Relaxed structures from a DFT study of C2H4 adsorbed on Al/Rh-terminated RhAl(110)

They can include metastable forms and reference structures, such as a clean host or a free molecule. Learned potentials proposed many of the starting structures, and made any amorphous part.

A slab (Al32C2H4Rh32), relaxed in rev-vdW-DF2 with the first 32 atoms held:
70
Lattice="10.3569 0 0 -3.4523 9.7646 0 0 0 22.5" pbc="T T F"
Rh 0.863 1.221 6
Al 3.452 1.221 6
Rh 6.042 1.221 6
Al 8.631 1.221 6
Al 0 3.662 6
Rh 2.589 3.662 6
Al 5.178 3.662 6
Rh 7.768 3.662 6
Rh -0.863 6.103 6
Al 1.726 6.103 6
Rh 4.315 6.103 6
Al 6.905 6.103 6
Al -1.726 8.544 6
Rh 0.863 8.544 6
Al 3.452 8.544 6
Rh 6.042 8.544 6
Al 0 0 8.114
Rh 2.589 0 8.114
Al 5.178 0 8.114
Rh 7.768 0 8.114
Rh -0.863 2.441 8.114
Al 1.726 2.441 8.114
Rh 4.315 2.441 8.114
Al 6.905 2.441 8.114
Al -1.726 4.882 8.114
Rh 0.863 4.882 8.114
Al 3.452 4.882 8.114
Rh 6.042 4.882 8.114
Rh -2.589 7.324 8.114
Al 0 7.324 8.114
Rh 2.589 7.324 8.114
Al 5.179 7.324 8.114
Rh 0.866 1.218 10.181
Al 3.448 1.214 10.245
Rh 6.04 1.222 10.183
Al 8.634 1.219 10.243
Al 0.002 3.658 10.242
Rh 2.59 3.661 10.182
Rh 7.733 3.685 10.213
Rh -0.864 6.103 10.182
Al 1.724 6.106 10.242
Rh 4.35 6.079 10.213
Rh 0.861 8.546 10.181
Al 3.449 8.545 10.243
Rh 6.043 8.543 10.183
Al -1.722 8.55 10.245
Al 5.176 3.659 10.277
Al 6.907 6.105 10.277
Rh -0.864 2.442 12.236
Rh 0.863 4.882 12.25
Rh 2.591 7.322 12.236
Rh 2.589 0 12.258
Rh 7.768 0 12.251
Rh 4.297 2.419 12.25
Rh -2.571 7.346 12.25
Al 6.915 2.414 12.385
Al -1.694 4.884 12.38
Al 3.421 4.88 12.38
Al 5.168 7.35 12.385
Al 0.004 0.014 12.453
Al 1.713 2.431 12.453
Rh 6.042 4.882 12.453
Al 0.013 7.333 12.453
Al 1.722 9.75 12.453
C 6.572 4.417 14.568
C 5.511 5.346 14.568
H 6.361 3.379 14.842
H 7.574 4.755 14.845
H 4.509 5.009 14.845
H 5.722 6.384 14.842

A slab (Al32C2H4Rh32), relaxed in rev-vdW-DF2 with the first 32 atoms held:
70
Lattice="10.3569 0 0 -3.4523 9.7646 0 0 0 22.5" pbc="T T F"
Rh 0.863 1.221 6
Al 3.452 1.221 6
Rh 6.042 1.221 6
Al 8.631 1.221 6
Al 0 3.662 6
Rh 2.589 3.662 6
Al 5.178 3.662 6
Rh 7.768 3.662 6
Rh -0.863 6.103 6
Al 1.726 6.103 6
Rh 4.315 6.103 6
Al 6.905 6.103 6
Al -1.726 8.544 6
Rh 0.863 8.544 6
Al 3.452 8.544 6
Rh 6.042 8.544 6
Al 0 0 8.114
Rh 2.589 0 8.114
Al 5.178 0 8.114
Rh 7.768 0 8.114
Rh -0.863 2.441 8.114
Al 1.726 2.441 8.114
Rh 4.315 2.441 8.114
Al 6.905 2.441 8.114
Al -1.726 4.882 8.114
Rh 0.863 4.882 8.114
Al 3.452 4.882 8.114
Rh 6.042 4.882 8.114
Rh -2.589 7.324 8.114
Al 0 7.324 8.114
Rh 2.589 7.324 8.114
Al 5.179 7.324 8.114
Rh 0.865 1.219 10.18
Al 3.448 1.214 10.244
Rh 6.04 1.222 10.184
Al 8.634 1.22 10.243
Al 0.001 3.658 10.242
Rh 2.589 3.661 10.182
Rh 7.733 3.685 10.213
Rh -0.863 6.103 10.181
Al 1.725 6.106 10.242
Rh 4.35 6.079 10.213
Rh 0.861 8.546 10.181
Al 3.449 8.545 10.243
Rh 6.043 8.543 10.183
Al -1.721 8.551 10.244
Al 5.175 3.659 10.277
Al 6.907 6.105 10.277
Rh 4.296 2.418 12.25
Rh 9.492 2.442 12.236
Rh 0.863 4.882 12.25
Rh -2.57 7.346 12.249
Rh 2.591 7.322 12.236
Rh 2.589 0 12.258
Rh 7.768 0 12.251
Al 6.914 2.414 12.387
Al -1.694 4.886 12.379
Al 3.42 4.88 12.381
Al 5.169 7.351 12.387
Al 0.005 0.015 12.453
Al 1.712 2.431 12.453
Rh 6.042 4.882 12.452
Al 0.014 7.333 12.453
Al 1.722 9.749 12.453
C 6.561 4.401 14.568
C 5.526 5.359 14.568
H 6.322 3.369 14.84
H 7.572 4.712 14.843
H 4.515 5.049 14.844
H 5.765 6.391 14.841

A slab (Al32C2H4Rh32), relaxed in rev-vdW-DF2 with the first 32 atoms held:
70
Lattice="10.3569 0 0 -3.4523 9.7646 0 0 0 22.5" pbc="T T F"
Rh 0.863 1.221 6
Al 3.452 1.221 6
Rh 6.042 1.221 6
Al 8.631 1.221 6
Al 0 3.662 6
Rh 2.589 3.662 6
Al 5.178 3.662 6
Rh 7.768 3.662 6
Rh -0.863 6.103 6
Al 1.726 6.103 6
Rh 4.315 6.103 6
Al 6.905 6.103 6
Al -1.726 8.544 6
Rh 0.863 8.544 6
Al 3.452 8.544 6
Rh 6.042 8.544 6
Al 0 0 8.114
Rh 2.589 0 8.114
Al 5.178 0 8.114
Rh 7.768 0 8.114
Rh -0.863 2.441 8.114
Al 1.726 2.441 8.114
Rh 4.315 2.441 8.114
Al 6.905 2.441 8.114
Al -1.726 4.882 8.114
Rh 0.863 4.882 8.114
Al 3.452 4.882 8.114
Rh 6.042 4.882 8.114
Rh -2.589 7.324 8.114
Al 0 7.324 8.114
Rh 2.589 7.324 8.114
Al 5.179 7.324 8.114
Rh 0.863 1.221 10.183
Al 3.454 1.218 10.244
Rh 6.042 1.221 10.192
Al 8.629 1.223 10.244
Al -0.011 3.654 10.242
Rh 2.587 3.659 10.181
Rh 7.743 3.672 10.209
Rh -0.863 6.103 10.182
Al 1.724 6.105 10.249
Rh 4.315 6.103 10.181
Al 6.907 6.101 10.249
Rh 0.887 8.534 10.209
Rh 6.043 8.547 10.181
Al -1.715 8.552 10.242
Al 5.185 3.669 10.27
Al 3.446 8.537 10.27
Rh 0.829 4.868 12.232
Rh -2.555 7.338 12.232
Rh 2.599 0.007 12.252
Rh 7.783 0.001 12.253
Rh 4.3 2.44 12.253
Rh 9.484 2.435 12.252
Al 3.437 4.868 12.34
Rh 6.067 4.943 12.32
Rh 2.564 7.263 12.32
Al 5.193 7.338 12.34
Al 0.019 0.01 12.437
Al 1.707 2.431 12.437
Al 6.896 2.457 12.444
Al 8.633 4.872 12.449
Al -0.002 7.334 12.449
Al 1.735 9.749 12.444
C 5.074 6.012 14.161
C 3.556 6.193 14.161
H 3.048 5.306 14.585
H 5.582 6.9 14.585
H 3.198 7.049 14.75
H 5.432 5.157 14.751
